Relaxed structures from a DFT study of F on O's site in amorphous In-Ga-Zn oxide (In:Ga:Zn = 1:1:4)

They can include metastable forms and reference structures, such as a clean host or a free molecule. Learned potentials proposed many of the starting structures, and made any amorphous part.

A periodic cell (FGa12In12O83Zn48, charge +1), relaxed in r2SCAN:
156
Lattice="12.4607 0 0 0 12.4607 0 0 0 12.4607" pbc="T T T"
O 1.968 2.352 0
Zn 3.857 3.158 0.026
Zn 5.858 12.08 0.031
Zn 2.327 0.459 0.121
O 11.177 6.322 0.09
O 7.536 7.78 0.08
Zn 11.334 8.319 0.098
O 2.564 9.979 0.12
Zn 9.411 10.417 0.116
O 7.869 11.607 0.299
Zn 7.612 5.835 0.408
Zn 0.802 5.874 0.445
Zn 6.933 2.74 0.517
In 2.466 8.013 0.507
O 11.51 1.495 0.556
O 3.255 4.894 0.65
O 4.136 0.111 0.775
Ga 4.523 6.098 1.09
In 0.224 2.938 1.345
O 0.579 7.735 1.271
O 5.477 9.892 1.377
Ga 11.798 12.372 1.403
O 8.521 1.93 1.464
O 5.286 2.913 1.479
Zn 3.747 10.804 1.471
O 1.157 11.982 1.541
O 10.61 3.912 1.6
O 10.11 9.238 1.605
O 6.129 5.736 1.781
Ga 10.576 5.783 1.782
Zn 8.419 8.307 1.765
O 8.872 6.36 1.886
Zn 8.078 0.154 2.065
O 0.918 4.728 2.161
O 3.571 7.3 2.195
Zn 4.658 1.223 2.292
Zn 2.792 4.015 2.365
Zn 5.142 8.478 2.703
O 2.988 2.093 2.82
O 6.198 0.237 3.076
In 9.343 2.987 3.1
O 11.269 12.061 3.094
Zn 5.76 3.899 3.216
Zn 7.413 6.149 3.183
Zn 0.494 7.787 3.214
O 7.136 8.657 3.182
O 3.1 10.491 3.222
Ga 1.344 11.05 3.196
Zn 6.718 10.658 3.301
O 11.315 6.457 3.42
O 0.205 2.463 3.517
O 0.193 9.678 3.506
In 10.544 10.121 3.508
O 8.612 11.27 3.454
O 7.681 4.163 3.557
O 3.979 4.76 3.671
Ga 1.844 1.737 4.164
In 12.401 4.703 4.173
Ga 3.463 6.477 4.169
Zn 11.559 0.967 4.397
O 1.616 6.69 4.366
O 4.892 7.58 4.407
O 1.408 12.419 4.537
O 9.584 1.473 4.579
O 10.416 4.057 4.694
Zn 5.853 1.159 4.816
O 8.114 6.69 4.891
Zn 3.963 10.947 4.855
Zn 10.094 7.075 4.985
O 5.619 3.038 5.13
O 5.865 10.282 5.067
Zn 8.618 12.319 5.119
Zn 8.562 4.822 5.248
In 6.611 8.262 5.31
O 10.522 8.948 5.28
Zn 3.822 3.781 5.557
O 2.266 2.635 5.689
O 4.375 0.235 5.778
O 3.442 5.713 6.121
O 0.448 4.833 6.235
O 2.659 10.46 6.232
O 7.134 0.578 6.32
O 11.938 1.351 6.259
Ga 1.432 11.845 6.345
In 10.143 2.57 6.4
Zn 1.587 6.417 6.358
Zn 5.872 11.562 6.564
Zn 12.132 9.126 6.749
O 12.348 11.002 6.699
O 9.342 11.426 6.716
O 8.471 3.724 6.769
Zn 9.353 9.527 6.842
O 10.025 6.333 6.856
In 6.491 3.345 7.117
O 7.742 8.437 7.084
O 6.375 5.499 7.155
O 4.896 8.008 7.248
In 0.847 2.726 7.254
Zn 3.805 1.165 7.42
Ga 4.718 6.199 7.356
Zn 11.487 5.259 7.539
Zn 8.064 6.38 7.494
O 1.252 7.997 7.493
Zn 11.03 12.18 7.532
O 4.38 3.115 7.601
O 1.87 0.609 7.708
In 3.245 9.182 7.657
Zn 8.256 0.164 7.941
O 11.389 3.414 8.012
O 9.795 1.313 8.135
O 5.18 10.538 8.07
O 10.732 8.964 8.187
Zn 6.317 8.905 8.335
Zn 10.219 7.221 8.696
O 1.831 3.459 9.008
O 3.916 5.742 8.985
O 4.941 0.771 9.071
Ga 3.588 3.918 9.079
O 6.993 3.116 9.187
Zn 0.876 0.082 9.328
O 11.873 6.295 9.308
O 11.555 11.656 9.432
Ga 10.597 2.384 9.47
O 8.654 6.306 9.482
Ga 5.704 11.603 9.476
O 7.514 11.832 9.503
In 0.932 7.726 9.674
O 2.926 8.811 9.687
Zn 10.974 9.902 9.897
O 12.284 1.679 10.038
Ga 5.744 2.12 10.08
Zn 8.196 4.384 10.093
O 6.611 8.519 10.106
Zn 3.666 6.905 10.44
O 10.087 3.85 10.528
O 4.35 3.218 10.62
Zn 1.23 2.802 10.712
Zn 8.337 7.868 10.684
Zn 11.137 5.378 10.848
Zn 3.181 10.467 10.761
O 1.842 11.909 10.903
O 9.645 1.385 10.967
O 0.016 9.054 10.992
Zn 8.134 0.294 11.09
Zn 11.235 0.292 11.101
O 5.095 10.853 11.064
O 9.771 9.08 11.2
O 1.847 6.722 11.322
O 6.462 1.326 11.598
F 0.201 4.217 11.812
O 7.862 4.167 12.047
In 5.907 8.985 11.967
Zn 0.718 10.592 11.967
O 4.476 7.39 12.118
Zn 9.7 2.828 12.387
O 11.309 11.28 12.445

A periodic cell (FGa12In12O83Zn48, charge +1), relaxed in HSE06:
156
Lattice="12.4607 0 0 0 12.4607 0 0 0 12.4607" pbc="T T T"
O 1.96 2.351 0.008
Zn 3.846 3.166 0.023
Zn 5.854 12.07 0.018
Zn 2.327 0.456 0.128
O 11.178 6.317 0.1
O 7.53 7.782 0.068
Zn 11.327 8.312 0.088
O 2.554 9.964 0.117
Zn 9.422 10.427 0.116
O 7.876 11.62 0.3
Zn 7.608 5.839 0.413
Zn 6.929 2.743 0.517
Zn 0.802 5.87 0.459
In 2.477 8.006 0.5
O 11.516 1.499 0.577
O 3.248 4.895 0.664
O 4.135 0.095 0.778
Ga 4.518 6.095 1.09
O 0.6 7.72 1.265
O 5.463 9.861 1.339
In 0.225 2.933 1.357
Ga 11.808 12.372 1.405
O 8.517 1.943 1.475
O 5.281 2.914 1.481
Zn 3.747 10.783 1.468
O 1.159 11.985 1.547
O 10.609 3.912 1.624
O 10.108 9.242 1.605
O 6.127 5.752 1.773
Ga 10.577 5.78 1.788
Zn 8.418 8.305 1.752
O 8.878 6.364 1.883
Zn 8.07 0.161 2.064
O 0.908 4.709 2.182
O 3.587 7.312 2.181
Zn 4.653 1.218 2.28
Zn 2.79 4.016 2.381
Zn 5.182 8.456 2.683
O 2.991 2.095 2.841
O 6.2 0.245 3.086
In 9.332 2.986 3.106
O 11.28 12.054 3.092
Zn 5.75 3.886 3.228
Zn 7.427 6.122 3.176
Zn 0.515 7.789 3.208
O 7.155 8.689 3.179
O 3.092 10.511 3.222
Ga 1.339 11.056 3.198
Zn 6.739 10.681 3.339
O 11.326 6.439 3.424
O 0.207 2.457 3.52
O 0.19 9.682 3.488
In 10.552 10.122 3.495
O 8.631 11.28 3.457
O 7.673 4.154 3.558
O 3.981 4.767 3.674
Ga 1.843 1.734 4.173
In 12.364 4.669 4.167
Ga 3.49 6.485 4.173
Zn 11.555 0.968 4.396
O 1.668 6.758 4.372
O 4.951 7.538 4.387
O 1.408 12.419 4.546
O 9.59 1.48 4.577
O 10.4 4.045 4.695
Zn 5.859 1.154 4.846
O 8.123 6.685 4.881
Zn 3.95 10.938 4.861
Zn 10.097 7.081 4.986
O 5.617 3.037 5.147
O 5.851 10.261 5.065
Zn 8.637 12.319 5.126
Zn 8.554 4.814 5.253
In 6.64 8.263 5.28
O 10.518 8.956 5.262
Zn 3.816 3.78 5.56
O 2.25 2.642 5.693
O 4.372 0.226 5.787
O 3.451 5.71 6.122
O 0.438 4.849 6.199
O 7.138 0.532 6.311
O 11.931 1.357 6.262
Zn 1.594 6.422 6.331
O 2.66 10.461 6.256
In 10.136 2.565 6.403
Ga 1.438 11.846 6.35
Zn 5.857 11.54 6.56
O 12.363 11.004 6.714
O 9.357 11.427 6.724
O 8.452 3.693 6.752
Zn 12.135 9.135 6.762
Zn 9.358 9.528 6.833
O 10.02 6.326 6.856
In 6.477 3.38 7.13
O 7.727 8.448 7.062
O 6.375 5.517 7.161
In 0.842 2.717 7.251
O 4.858 8.005 7.266
Zn 3.807 1.156 7.431
Ga 4.713 6.2 7.36
Zn 11.495 5.254 7.527
Zn 8.059 6.409 7.506
O 1.249 7.989 7.505
Zn 11.034 12.183 7.536
O 4.384 3.111 7.607
O 1.865 0.61 7.709
In 3.221 9.172 7.664
Zn 8.262 0.166 7.935
O 11.395 3.41 7.996
O 9.794 1.327 8.137
O 5.177 10.54 8.08
O 10.727 8.963 8.183
Zn 6.295 8.901 8.321
Zn 10.237 7.211 8.685
O 1.831 3.445 8.998
O 3.92 5.728 8.985
O 4.943 0.768 9.078
Ga 3.582 3.911 9.075
O 6.971 3.135 9.189
Zn 0.876 0.084 9.336
O 11.882 6.294 9.307
O 11.554 11.662 9.438
Ga 10.6 2.389 9.468
O 8.657 6.326 9.481
Ga 5.71 11.603 9.476
O 7.512 11.853 9.504
In 0.93 7.723 9.679
O 2.907 8.815 9.682
Zn 10.974 9.904 9.89
O 12.281 1.685 10.038
Ga 5.735 2.123 10.077
Zn 8.193 4.391 10.098
O 6.609 8.539 10.096
Zn 3.652 6.897 10.431
O 10.087 3.857 10.511
O 4.337 3.212 10.616
Zn 1.222 2.807 10.714
Zn 8.331 7.89 10.678
Zn 11.145 5.376 10.849
Zn 3.185 10.466 10.768
O 1.842 11.906 10.906
O 9.648 1.396 10.972
O 0.011 9.046 10.983
Zn 8.126 0.314 11.093
Zn 11.232 0.304 11.102
O 5.098 10.848 11.055
O 9.771 9.091 11.199
O 1.846 6.729 11.32
O 6.451 1.332 11.595
F 0.205 4.223 11.82
In 5.894 8.964 11.95
Zn 0.717 10.587 11.953
O 7.869 4.169 12.051
O 4.476 7.371 12.105
Zn 9.692 2.835 12.391
O 11.32 11.291 12.444

A periodic cell (FGa12In12O83Zn48, charge -1), relaxed in r2SCAN:
156
Lattice="12.4607 0 0 0 12.4607 0 0 0 12.4607" pbc="T T T"
O 1.966 2.354 0.013
Zn 3.854 3.166 0.041
O 7.5 7.803 0.046
O 11.188 6.337 0.053
Zn 11.344 8.345 0.113
Zn 9.407 10.475 0.098
Zn 5.877 12.107 0.084
Zn 2.306 0.457 0.194
O 2.516 10.022 0.183
Zn 7.594 5.869 0.337
O 7.903 11.693 0.306
O 11.537 1.476 0.543
Zn 0.81 5.864 0.455
In 2.484 8.029 0.472
Zn 6.919 2.783 0.556
O 3.265 4.898 0.672
O 4.123 0.104 0.81
Ga 4.541 6.113 1.064
O 0.61 7.732 1.268
O 5.451 9.916 1.339
In 0.238 2.904 1.358
Ga 11.825 12.358 1.402
O 8.518 2.011 1.503
O 5.266 2.921 1.508
O 10.101 9.255 1.546
Zn 3.725 10.803 1.543
O 10.622 3.901 1.617
O 1.176 12.039 1.649
O 6.152 5.724 1.737
Ga 10.582 5.784 1.728
Zn 8.429 8.292 1.716
O 8.872 6.345 1.802
Zn 8.086 0.242 2.071
O 0.946 4.687 2.128
O 3.63 7.338 2.168
Zn 4.633 1.231 2.317
Zn 2.821 4.015 2.388
Zn 5.209 8.449 2.675
O 2.971 2.082 2.858
O 6.17 0.267 3.07
Zn 7.469 6.053 3.14
O 7.158 8.742 3.088
O 11.24 12.06 3.075
In 9.356 3.035 3.173
Zn 0.491 7.779 3.238
Ga 1.298 11.006 3.246
Zn 5.761 3.862 3.282
O 11.35 6.428 3.31
O 3.058 10.458 3.282
Zn 6.695 10.715 3.261
In 10.444 10.147 3.45
O 8.566 11.37 3.411
O 0.233 2.422 3.541
O 0.105 9.659 3.532
O 7.669 4.139 3.624
O 4.004 4.745 3.694
In 12.449 4.74 4.099
Ga 1.853 1.664 4.211
Ga 3.546 6.482 4.206
O 1.708 6.663 4.261
Zn 11.587 0.933 4.412
O 5.045 7.508 4.394
O 9.632 1.465 4.574
O 1.341 12.353 4.608
Zn 5.826 1.127 4.844
O 10.466 4.104 4.783
O 8.203 6.687 4.782
Zn 3.957 10.816 4.933
O 9.807 9.055 5.035
O 5.891 10.255 5.035
Zn 10.244 7.179 5.067
Zn 8.646 12.294 5.13
O 5.55 2.999 5.154
In 6.83 8.291 5.19
Zn 8.586 4.925 5.409
Zn 3.756 3.789 5.582
O 4.37 0.156 5.783
O 2.367 2.434 5.782
O 11.996 7.159 6.045
O 0.608 4.603 6.097
O 3.391 5.724 6.117
O 7.149 0.529 6.294
O 11.926 1.249 6.319
Zn 1.439 6.492 6.272
O 2.644 10.342 6.297
In 10.139 2.518 6.41
Ga 1.39 11.701 6.402
O 8.382 3.537 6.648
Zn 5.898 11.516 6.55
O 12.346 10.778 6.805
O 9.369 11.45 6.769
Zn 11.402 5.265 6.92
Zn 12.224 8.868 6.903
Zn 9.364 9.522 6.883
O 9.707 6.16 6.997
In 6.432 3.365 7.129
O 7.685 8.45 7.106
In 0.832 2.711 7.247
O 6.328 5.511 7.173
O 4.8 8.016 7.319
Zn 3.754 1.157 7.367
Ga 4.655 6.219 7.356
O 4.35 3.12 7.623
Zn 11.067 12.124 7.551
O 1.851 0.496 7.733
Zn 7.894 6.503 7.702
Zn 8.271 0.212 7.938
O 11.379 3.528 7.932
O 1.43 7.856 7.875
In 3.171 9.16 7.855
O 5.196 10.586 8.08
O 9.816 1.349 8.184
O 10.639 8.809 8.237
Zn 6.229 8.911 8.314
Zn 10.363 6.945 8.709
O 1.817 3.446 9.015
O 3.94 5.732 9.021
O 4.934 0.8 9.06
Ga 3.569 3.933 9.101
O 6.97 3.152 9.206
Zn 0.862 0.077 9.353
Ga 10.621 2.485 9.443
Ga 5.729 11.641 9.475
O 11.543 11.646 9.468
O 7.528 11.941 9.522
O 8.629 6.329 9.593
In 0.541 7.337 9.764
O 3.224 8.936 9.89
Zn 10.985 9.852 9.854
O 12.273 1.711 9.999
Ga 5.726 2.132 10.088
Zn 8.191 4.398 10.105
O 6.691 8.674 10.082
Zn 3.586 7.033 10.353
O 10.122 3.95 10.493
O 4.324 3.213 10.638
Zn 1.22 2.804 10.729
Zn 11.135 5.521 10.727
Zn 8.371 7.954 10.679
Zn 3.234 10.586 10.865
O 9.651 1.493 10.993
O 0.019 9.001 10.971
O 1.823 11.956 10.95
Zn 11.203 0.341 11.098
Zn 8.136 0.394 11.108
O 5.155 10.947 11.097
O 9.782 9.142 11.216
O 1.833 6.689 11.321
O 6.444 1.377 11.63
F 0.176 4.225 11.789
In 5.859 9.001 11.916
Zn 0.706 10.556 11.876
O 7.893 4.162 12.058
O 4.473 7.376 12.081
Zn 9.689 2.911 12.413
O 11.348 11.295 12.425

A periodic cell (FGa12In12O83Zn48, charge -1), relaxed in HSE06:
156
Lattice="12.4607 0 0 0 12.4607 0 0 0 12.4607" pbc="T T T"
O 1.962 2.352 0.016
Zn 3.848 3.176 0.034
O 7.497 7.807 0.041
O 11.184 6.332 0.071
Zn 11.334 8.339 0.105
Zn 9.418 10.484 0.097
Zn 5.873 12.098 0.067
Zn 2.308 0.453 0.192
O 2.511 10.008 0.177
O 7.906 11.701 0.305
Zn 7.591 5.873 0.353
Zn 0.806 5.866 0.466
In 2.49 8.025 0.465
O 11.541 1.487 0.566
Zn 6.919 2.784 0.552
O 3.264 4.896 0.686
O 4.124 0.092 0.809
Ga 4.534 6.114 1.067
O 0.626 7.722 1.262
O 5.44 9.889 1.307
In 0.249 2.9 1.364
Ga 11.831 12.363 1.403
O 8.515 2.018 1.513
O 5.266 2.924 1.507
O 10.097 9.263 1.547
Zn 3.728 10.786 1.534
O 10.62 3.902 1.646
O 1.175 12.039 1.647
O 6.146 5.743 1.736
Ga 10.579 5.78 1.742
Zn 8.423 8.296 1.711
O 8.877 6.354 1.809
Zn 8.075 0.242 2.068
O 0.94 4.671 2.147
O 3.636 7.351 2.15
Zn 4.632 1.23 2.301
Zn 2.824 4.018 2.403
Zn 5.224 8.441 2.662
O 2.977 2.085 2.875
O 6.172 0.274 3.078
Zn 7.476 6.046 3.142
O 7.163 8.76 3.091
O 11.248 12.056 3.074
In 9.341 3.033 3.178
Zn 0.511 7.778 3.23
Ga 1.297 11.012 3.242
Zn 5.755 3.857 3.29
O 11.365 6.408 3.316
O 3.056 10.479 3.278
Zn 6.717 10.729 3.299
In 10.456 10.149 3.439
O 8.584 11.379 3.415
O 0.239 2.413 3.538
O 0.108 9.664 3.508
O 7.666 4.139 3.62
O 4.006 4.757 3.7
In 12.406 4.692 4.086
Ga 1.857 1.658 4.216
Ga 3.565 6.487 4.229
O 1.753 6.739 4.284
Zn 11.584 0.938 4.41
O 5.069 7.497 4.387
O 9.639 1.477 4.575
O 1.347 12.351 4.612
O 10.451 4.091 4.782
O 8.2 6.689 4.785
Zn 5.834 1.126 4.866
Zn 3.947 10.813 4.934
O 9.835 9.061 5.022
O 5.881 10.24 5.036
Zn 10.247 7.182 5.071
Zn 8.661 12.304 5.133
O 5.553 3 5.165
In 6.833 8.287 5.176
Zn 8.586 4.921 5.412
Zn 3.758 3.784 5.585
O 4.371 0.152 5.789
O 2.358 2.439 5.782
O 0.601 4.596 6.056
O 3.401 5.716 6.124
O 11.986 7.143 6.072
Zn 1.432 6.49 6.25
O 7.155 0.501 6.289
O 11.921 1.264 6.319
O 2.653 10.342 6.319
In 10.133 2.52 6.414
Ga 1.399 11.696 6.404
Zn 5.89 11.503 6.544
O 8.364 3.512 6.627
O 12.36 10.775 6.802
O 9.382 11.457 6.769
Zn 11.409 5.268 6.915
Zn 12.227 8.862 6.923
Zn 9.359 9.529 6.863
O 9.695 6.141 6.993
In 6.427 3.389 7.136
O 7.672 8.459 7.087
In 0.828 2.72 7.229
O 6.323 5.518 7.187
O 4.777 8.007 7.339
Zn 3.755 1.145 7.379
Ga 4.649 6.213 7.368
Zn 11.078 12.121 7.543
O 4.359 3.113 7.629
O 1.849 0.489 7.729
Zn 7.89 6.518 7.702
Zn 8.282 0.215 7.934
O 11.387 3.529 7.92
O 1.421 7.852 7.891
In 3.153 9.142 7.856
O 5.209 10.591 8.085
O 9.817 1.365 8.183
O 10.629 8.823 8.228
Zn 6.218 8.914 8.306
Zn 10.345 6.964 8.688
O 1.819 3.427 9
O 3.931 5.719 9.023
O 4.935 0.796 9.069
Ga 3.565 3.924 9.093
O 6.956 3.164 9.206
Zn 0.868 0.079 9.355
Ga 10.628 2.486 9.44
Ga 5.737 11.643 9.474
O 11.549 11.649 9.463
O 7.529 11.957 9.52
O 8.632 6.34 9.593
In 0.534 7.337 9.773
O 3.215 8.938 9.879
Zn 10.984 9.855 9.851
O 12.272 1.713 10.002
Ga 5.721 2.135 10.082
Zn 8.19 4.402 10.112
O 6.674 8.666 10.077
Zn 3.577 7.032 10.348
O 10.121 3.946 10.479
O 4.315 3.208 10.63
Zn 1.214 2.811 10.725
Zn 11.129 5.513 10.745
Zn 8.359 7.968 10.677
Zn 3.241 10.579 10.867
O 1.826 11.95 10.949
O 9.657 1.491 10.998
O 0.012 8.998 10.97
Zn 11.207 0.344 11.092
Zn 8.129 0.408 11.109
O 5.161 10.938 11.086
O 9.776 9.151 11.211
O 1.827 6.699 11.32
O 6.436 1.382 11.624
F 0.182 4.227 11.8
In 5.85 8.98 11.904
Zn 0.707 10.554 11.869
O 7.899 4.168 12.064
O 4.471 7.361 12.072
Zn 9.688 2.901 12.423
O 11.354 11.309 12.426

A periodic cell (Ga12In12O84Zn48), relaxed in r2SCAN:
156
Lattice="12.4607 0 0 0 12.4607 0 0 0 12.4607" pbc="T T T"
Zn 3.886 3.227 0.039
O 7.552 7.88 0.008
Zn 5.809 12.157 0.045
Zn 2.245 0.502 0.14
O 11.283 6.221 0.093
O 2.468 9.976 0.17
Zn 7.528 5.918 0.311
O 7.815 11.602 0.26
Zn 11.564 8.277 0.359
O 11.544 1.476 0.52
Zn 6.937 2.807 0.477
In 2.485 7.977 0.523
Zn 0.803 5.878 0.619
O 3.294 4.912 0.721
O 4.053 0.132 0.755
Ga 4.559 6.132 1.1
O 8.517 1.974 1.421
O 10.122 9.221 1.44
O 5.417 9.999 1.446
Ga 11.764 12.325 1.36
In 0.272 2.789 1.503
O 5.293 2.915 1.481
O 0.645 7.734 1.478
Zn 3.65 10.837 1.511
O 10.634 3.81 1.595
O 1.13 12.096 1.614
Ga 10.557 5.676 1.747
O 8.868 6.31 1.737
Zn 8.469 8.257 1.733
O 6.167 5.765 1.772
Zn 8.019 0.208 1.983
O 0.914 4.636 2.12
O 3.638 7.329 2.225
Zn 4.59 1.258 2.275
Zn 2.816 4.082 2.433
Zn 5.162 8.456 2.747
O 2.903 2.11 2.788
O 6.121 0.291 3.028
O 7.134 8.683 3.034
O 11.144 12.124 3.031
In 9.36 2.939 3.141
Zn 7.503 6.044 3.146
Zn 6.633 10.702 3.167
Ga 1.267 11.059 3.219
Zn 5.805 3.851 3.253
O 11.279 6.35 3.313
O 3.016 10.491 3.261
O 8.502 11.361 3.34
In 10.389 10.174 3.391
Zn 0.408 7.808 3.528
O 0.036 9.754 3.46
O 0.214 2.443 3.612
O 7.713 4.105 3.583
O 4.075 4.731 3.704
Ga 1.864 1.713 4.213
In 12.425 4.773 4.2
O 1.718 6.454 4.206
Ga 3.576 6.454 4.238
Zn 11.565 0.916 4.432
O 5.01 7.571 4.488
O 9.595 1.437 4.608
O 1.345 12.413 4.574
O 10.467 4.002 4.718
Zn 5.816 1.123 4.809
O 8.169 6.643 4.822
O 9.585 9.046 4.896
Zn 3.96 10.844 4.883
O 5.902 10.278 4.999
Zn 10.296 7.228 5.097
Zn 8.583 12.283 5.075
O 5.594 2.995 5.159
In 6.907 8.33 5.151
Zn 8.728 4.88 5.302
O 12.198 7.609 5.544
Zn 3.814 3.813 5.597
O 4.344 0.188 5.774
O 2.341 2.551 5.752
O 3.401 5.727 6.132
Zn 1.39 6.559 6.228
O 7.113 0.536 6.287
O 11.94 1.318 6.306
O 0.482 4.748 6.267
O 2.658 10.41 6.274
In 10.145 2.537 6.426
Ga 1.438 11.801 6.37
Zn 5.86 11.52 6.535
O 8.463 3.675 6.736
O 12.369 10.926 6.726
O 9.363 11.479 6.698
Zn 12.316 9.025 6.795
Zn 9.365 9.571 6.776
O 9.921 6.245 6.883
In 6.484 3.361 7.097
O 7.73 8.432 7.122
In 0.836 2.756 7.249
O 6.349 5.497 7.196
Ga 4.683 6.212 7.339
Zn 3.784 1.215 7.372
O 4.812 8.007 7.385
Zn 11.498 5.275 7.501
Zn 8.015 6.388 7.493
Zn 11.054 12.152 7.518
O 4.369 3.163 7.641
O 1.873 0.588 7.716
O 1.431 7.93 7.757
In 3.196 9.179 7.781
Zn 8.25 0.185 7.906
O 11.365 3.429 8.05
O 10.728 8.962 8.062
O 5.188 10.547 8.079
O 9.805 1.301 8.175
Zn 6.296 8.907 8.301
Zn 10.221 7.243 8.62
O 1.832 3.49 9.021
O 3.965 5.81 9.045
O 4.872 0.795 9.079
Ga 3.589 4.012 9.113
O 7.001 3.071 9.155
Zn 0.896 0.056 9.305
O 11.844 6.294 9.304
O 11.619 11.592 9.41
Ga 10.594 2.395 9.492
O 8.684 6.304 9.525
Ga 5.671 11.65 9.457
O 7.474 11.872 9.463
In 1.044 7.574 9.827
Zn 10.932 9.834 9.801
O 3.014 8.846 9.86
O 12.284 1.667 10.047
Ga 5.714 2.14 10.063
Zn 8.169 4.363 10.076
O 6.197 8.252 10.096
Zn 4.388 7.285 10.199
O 4.31 3.212 10.63
Zn 8.163 7.893 10.552
Zn 1.296 2.711 10.654
O 10.106 3.817 10.657
Zn 10.956 5.494 10.793
O 9.372 9.36 10.801
Zn 3.207 10.515 10.867
O 1.814 11.921 10.931
Zn 11.216 0.211 11.018
O 9.652 1.329 10.96
O 12.34 8.935 11.034
Zn 8.098 0.284 11.065
O 5.135 10.882 11.08
O 1.731 6.604 11.52
O 6.446 1.355 11.584
Zn 0.669 10.523 11.845
O 7.597 4.28 11.912
In 5.911 9.081 12.062
O 4.49 7.451 12.163
O 1.89 2.442 12.435
Zn 9.847 2.66 12.449
Zn 9.359 10.36 12.422
O 11.307 11.248 12.397
